Relaxed point defects in ZrPd6Tl (P4/mmm)

Each is one defect in a periodic cell, named by the atoms that it adds and removes. Nearby atoms may have rearranged, and its site needn't be the most stable one. Unless it was free, the lattice is the bulk crystal's, which may come from another functional.

One interstitial B atom (BPd48Tl8Zr8), relaxed in r2SCAN with the lattice free:
65
Lattice="-8.0703 -8.0703 0 8.0703 0 -8.0697 16.1406 -16.1405 -16.1394" pbc="T T T"
Pd 20.19 -18.152 -22.262
Pd 22.198 -16.143 -22.262
Pd 16.081 -22.189 -22.227
Pd 18.165 -20.105 -22.227
Pd 14.117 -22.189 -20.165
Pd 18.165 -18.141 -20.165
Tl 20.178 -16.131 -20.177
Pd 18.165 -14.119 -20.165
Tl 16.118 -20.142 -20.145
Pd 10.095 -20.165 -18.08
Pd 12.111 -18.154 -18.091
Pd 14.13 -16.135 -18.091
Pd 16.141 -14.119 -18.08
Pd 10.095 -22.189 -16.191
Zr 12.157 -20.127 -16.18
Zr 16.103 -16.181 -16.18
Zr 16.103 -12.056 -16.18
Pd 10.095 -18.159 -16.141
Pd 14.13 -18.154 -16.145
Zr 8.082 -16.131 -16.136
Zr 12.107 -16.131 -16.136
Pd 14.135 -14.119 -16.141
Zr 12.107 -12.106 -16.136
Pd 8.07 -18.152 -14.193
Pd 10.095 -16.137 -14.191
Pd 8.076 -14.119 -14.191
Pd 12.113 -14.119 -14.191
Pd 10.095 -12.1 -14.191
Pd 14.128 -12.094 -14.193
Pd 12.119 -10.085 -14.193
Pd 14.132 -8.073 -14.193
Pd 6.06 -18.154 -12.108
Tl 4.071 -16.166 -12.075
Tl 8.082 -16.131 -12.107
Pd 6.073 -14.119 -12.096
Tl 4.071 -12.072 -12.075
Tl 8.082 -12.106 -12.107
Tl 12.107 -12.106 -12.107
Pd 10.095 -10.096 -12.096
Tl 8.048 -8.095 -12.075
Pd 10.095 -6.048 -12.035
Pd 2.024 -16.145 -10.019
Pd 4.051 -14.119 -10.019
Pd 2.024 -12.092 -10.019
Pd 6.06 -12.102 -10.021
Pd 4.041 -10.083 -10.021
Pd 8.078 -10.084 -10.021
Pd 6.059 -8.065 -10.021
Pd 8.068 -6.048 -10.019
Pd 2.024 -14.119 -8.078
Zr 0.012 -12.106 -8.067
Pd 2.024 -10.078 -8.071
Pd 6.06 -10.083 -8.075
Zr 4.087 -8.11 -8.11
Pd 6.054 -6.048 -8.071
Pd 0 -10.085 -6.123
Pd 2.024 -8.132 -6.088
B 2.024 -6.048 -6.06
Pd 4.108 -6.048 -6.088
Pd 6.062 -4.023 -6.123
Pd -2.011 -10.083 -4.038
Pd -2.011 -4.031 -1.952
Pd 0.008 -2.013 -1.952
Pd -6.046 -8.072 -1.941
Pd -4.022 -6.048 -1.941
